Relaxed structures: P63/mmc C(0001) on P4/nmm ZrSiSe(001)

15 cells of C(0001) on 6 of ZrSiSe(001), with [11-20] along [100]; the film is strained by +1.8% and −2.0% in the plane and +0.2% along its normal. The learned potential PET-MAD placed the film on the substrate, for up to three pairs of terminations. DFT then relaxed up to 6 Å on each side of the interface, with the rest of the substrate held and the rest of the film rigid, and the same atoms of each slab alone.

The interface (C120Se24Si24Zr24), relaxed in r2SCAN+rVV10:
192
Lattice="-7.2191 0 0 -3.6095 -10.8286 0 0 0 43.2" pbc="T T F"
Se -9.026 -10.826 7.095
Se -5.417 -10.826 7.095
Se -9.026 -7.217 7.095
Se -5.417 -7.217 7.095
Se -5.417 -3.607 7.095
Se -1.807 -3.607 7.095
Zr -7.221 -9.022 8.224
Zr -3.612 -9.022 8.224
Zr -7.221 -5.413 8.224
Zr -3.612 -5.413 8.224
Zr -7.221 -1.803 8.224
Zr -3.612 -1.803 8.224
Si -9.028 -9.025 10.369
Si -5.418 -9.025 10.369
Si -7.222 -7.218 10.369
Si -3.612 -7.218 10.369
Si -5.418 -5.415 10.369
Si -1.808 -5.415 10.369
Si -7.222 -3.609 10.369
Si -3.612 -3.609 10.369
Si -5.418 -1.806 10.369
Si -1.808 -1.806 10.369
Si -3.612 0.001 10.369
Si -0.002 0.001 10.369
Zr -9.024 -7.219 12.521
Zr -5.414 -7.219 12.521
Zr -5.414 -3.61 12.521
Zr -1.805 -3.61 12.521
Zr -5.414 0 12.521
Zr -1.805 0 12.521
Se -7.219 -9.024 13.555
Se -3.61 -9.024 13.555
Se -7.219 -5.414 13.555
Se -3.61 -5.414 13.555
Se -7.219 -1.805 13.555
Se -3.61 -1.805 13.555
Se -9.024 -7.219 15.718
Se -5.414 -7.219 15.718
Se -5.414 -3.61 15.718
Se -1.805 -3.61 15.718
Se -5.414 0 15.718
Se -1.805 0 15.718
Zr -7.219 -9.024 16.752
Zr -3.61 -9.024 16.752
Zr -7.219 -5.414 16.752
Zr -3.61 -5.414 16.752
Zr -7.219 -1.805 16.752
Zr -3.61 -1.805 16.752
Si -9.024 -9.024 18.92
Si -5.414 -9.024 18.922
Si -7.219 -7.219 18.915
Si -3.61 -7.219 18.915
Si -5.414 -5.415 18.922
Si -1.805 -5.414 18.921
Si -7.219 -3.61 18.915
Si -3.61 -3.61 18.915
Si -5.414 -1.805 18.921
Si -1.805 -1.805 18.922
Si -3.609 0 18.915
Si -0.001 0 18.915
Zr -9.024 -7.219 21.068
Zr -5.414 -7.219 21.071
Zr -5.414 -3.609 21.07
Zr -1.805 -3.61 21.069
Zr -5.414 0 21.067
Zr -1.805 0 21.071
Se -7.221 -9.024 22.192
Se -3.608 -9.024 22.192
Se -7.22 -5.414 22.193
Se -3.609 -5.414 22.193
Se -7.218 -1.805 22.193
Se -3.611 -1.805 22.193
C -10.271 -10.439 25.667
C -7.865 -10.437 25.667
C -5.458 -10.437 25.669
C -9.068 -9.707 25.661
C -6.662 -9.705 25.672
C -4.254 -9.707 25.672
C -9.069 -8.272 25.664
C -6.663 -8.271 25.667
C -4.257 -8.272 25.667
C -7.866 -7.54 25.665
C -5.46 -7.541 25.666
C -3.054 -7.542 25.664
C -7.858 -6.105 25.674
C -5.452 -6.106 25.672
C -3.047 -6.107 25.673
C -6.654 -5.375 25.675
C -4.249 -5.375 25.674
C -1.843 -5.377 25.672
C -6.654 -3.941 25.667
C -4.249 -3.941 25.668
C -1.844 -3.941 25.665
C -7.859 -3.212 25.665
C -5.452 -3.207 25.663
C -3.046 -3.209 25.666
C -5.456 -1.772 25.671
C -3.049 -1.775 25.67
C -0.644 -1.777 25.671
C -6.66 -1.045 25.673
C -4.251 -1.043 25.673
C -1.846 -1.044 25.672
C -9.03 -9.653 29.038
C -6.623 -9.656 29.041
C -4.219 -9.656 29.04
C -7.826 -8.924 29.04
C -5.422 -8.923 29.039
C -3.015 -8.926 29.041
C -7.836 -7.488 29.041
C -5.428 -7.489 29.041
C -3.023 -7.491 29.042
C -9.04 -6.759 29.042
C -6.632 -6.759 29.04
C -4.225 -6.757 29.04
C -6.632 -5.324 29.04
C -4.225 -5.322 29.041
C -1.818 -5.325 29.04
C -7.835 -4.592 29.04
C -5.428 -4.594 29.04
C -3.02 -4.593 29.038
C -7.833 -3.157 29.04
C -5.426 -3.159 29.039
C -3.02 -3.158 29.04
C -6.629 -2.428 29.042
C -4.224 -2.427 29.041
C -1.817 -2.427 29.04
C -6.628 -0.993 29.039
C -4.223 -0.992 29.04
C -1.817 -0.992 29.041
C -5.426 -0.26 29.04
C -3.021 -0.261 29.04
C -0.613 -0.263 29.04
C -10.265 -10.441 32.384
C -7.858 -10.441 32.384
C -5.452 -10.441 32.384
C -9.061 -9.712 32.384
C -6.655 -9.712 32.384
C -4.249 -9.712 32.384
C -9.061 -8.275 32.384
C -6.655 -8.275 32.384
C -4.249 -8.275 32.384
C -7.858 -7.547 32.384
C -5.452 -7.547 32.384
C -3.046 -7.547 32.384
C -7.858 -6.109 32.384
C -5.452 -6.109 32.384
C -3.046 -6.109 32.384
C -6.655 -5.381 32.384
C -4.249 -5.381 32.384
C -1.842 -5.381 32.384
C -6.655 -3.944 32.384
C -4.249 -3.944 32.384
C -1.842 -3.944 32.384
C -7.858 -3.215 32.384
C -5.452 -3.215 32.384
C -3.046 -3.215 32.384
C -5.452 -1.778 32.384
C -3.046 -1.778 32.384
C -0.639 -1.778 32.384
C -6.655 -1.05 32.384
C -4.249 -1.05 32.384
C -1.842 -1.05 32.384
C -9.089 -9.682 35.905
C -6.682 -9.682 35.905
C -4.276 -9.682 35.905
C -7.885 -8.953 35.905
C -5.479 -8.953 35.905
C -3.073 -8.953 35.905
C -7.885 -7.516 35.905
C -5.479 -7.516 35.905
C -3.073 -7.516 35.905
C -9.089 -6.788 35.905
C -6.682 -6.788 35.905
C -4.276 -6.788 35.905
C -6.682 -5.351 35.905
C -4.276 -5.351 35.905
C -1.869 -5.351 35.905
C -7.885 -4.622 35.905
C -5.479 -4.622 35.905
C -3.073 -4.622 35.905
C -7.885 -3.185 35.905
C -5.479 -3.185 35.905
C -3.073 -3.185 35.905
C -6.682 -2.456 35.905
C -4.276 -2.456 35.905
C -1.869 -2.456 35.905
C -6.682 -1.019 35.905
C -4.276 -1.019 35.905
C -1.869 -1.019 35.905
C -5.479 -0.29 35.905
C -3.073 -0.29 35.905
C -0.666 -0.29 35.905

The strained slab of P63/mmc C(0001) alone (C120), relaxed in r2SCAN+rVV10:
120
Lattice="-7.2191 0 0 -3.6095 -10.8286 0 0 0 24" pbc="T T F"
C -10.263 -10.43 7.042
C -7.859 -10.433 7.043
C -5.454 -10.43 7.043
C -9.06 -9.7 7.044
C -6.657 -9.699 7.041
C -4.249 -9.701 7.043
C -9.063 -8.265 7.044
C -6.655 -8.264 7.043
C -4.249 -8.266 7.043
C -7.859 -7.535 7.042
C -5.451 -7.534 7.043
C -3.046 -7.534 7.041
C -7.857 -6.1 7.041
C -5.451 -6.099 7.041
C -3.045 -6.1 7.042
C -6.654 -5.368 7.043
C -4.248 -5.369 7.042
C -1.842 -5.369 7.041
C -6.655 -3.934 7.043
C -4.247 -3.934 7.043
C -1.844 -3.934 7.043
C -7.859 -3.204 7.043
C -5.451 -3.206 7.043
C -3.046 -3.201 7.043
C -5.454 -1.772 7.043
C -3.046 -1.766 7.041
C -0.638 -1.769 7.042
C -6.654 -1.036 7.04
C -4.252 -1.039 7.042
C -1.841 -1.037 7.042
C -9.029 -9.649 10.38
C -6.625 -9.648 10.382
C -4.218 -9.649 10.382
C -7.827 -8.916 10.382
C -5.422 -8.919 10.381
C -3.014 -8.92 10.383
C -7.827 -7.48 10.382
C -5.419 -7.484 10.38
C -3.015 -7.485 10.381
C -9.032 -6.752 10.381
C -6.622 -6.751 10.382
C -4.217 -6.751 10.381
C -6.624 -5.316 10.381
C -4.216 -5.316 10.382
C -1.81 -5.317 10.38
C -7.827 -4.585 10.381
C -5.42 -4.587 10.38
C -3.012 -4.586 10.382
C -7.825 -3.15 10.382
C -5.42 -3.152 10.381
C -3.017 -3.15 10.382
C -6.622 -2.418 10.381
C -4.219 -2.418 10.381
C -1.812 -2.422 10.38
C -6.624 -0.984 10.381
C -4.217 -0.984 10.382
C -1.811 -0.987 10.38
C -5.421 -0.255 10.38
C -3.013 -0.254 10.382
C -0.609 -0.256 10.381
C -10.229 -10.423 13.736
C -7.822 -10.423 13.736
C -5.416 -10.423 13.736
C -9.026 -9.694 13.736
C -6.619 -9.694 13.736
C -4.213 -9.694 13.736
C -9.026 -8.257 13.736
C -6.619 -8.257 13.736
C -4.213 -8.257 13.736
C -7.822 -7.529 13.736
C -5.416 -7.529 13.736
C -3.01 -7.529 13.736
C -7.822 -6.091 13.736
C -5.416 -6.091 13.736
C -3.01 -6.091 13.736
C -6.619 -5.363 13.736
C -4.213 -5.363 13.736
C -1.806 -5.363 13.736
C -6.619 -3.926 13.736
C -4.213 -3.926 13.736
C -1.806 -3.926 13.736
C -7.822 -3.197 13.736
C -5.416 -3.197 13.736
C -3.01 -3.197 13.736
C -5.416 -1.76 13.736
C -3.01 -1.76 13.736
C -0.603 -1.76 13.736
C -6.619 -1.032 13.736
C -4.213 -1.032 13.736
C -1.806 -1.032 13.736
C -9.053 -9.664 17.258
C -6.646 -9.664 17.258
C -4.24 -9.664 17.258
C -7.849 -8.935 17.257
C -5.443 -8.935 17.257
C -3.037 -8.935 17.257
C -7.849 -7.498 17.258
C -5.443 -7.498 17.258
C -3.037 -7.498 17.258
C -9.053 -6.77 17.257
C -6.646 -6.77 17.257
C -4.24 -6.77 17.257
C -6.646 -5.333 17.258
C -4.24 -5.333 17.258
C -1.834 -5.333 17.258
C -7.85 -4.604 17.257
C -5.443 -4.604 17.257
C -3.037 -4.604 17.257
C -7.849 -3.167 17.258
C -5.443 -3.167 17.258
C -3.037 -3.167 17.258
C -6.646 -2.438 17.257
C -4.24 -2.438 17.257
C -1.834 -2.438 17.257
C -6.646 -1.001 17.258
C -4.24 -1.001 17.258
C -1.834 -1.001 17.258
C -5.443 -0.273 17.257
C -3.037 -0.273 17.257
C -0.63 -0.273 17.257
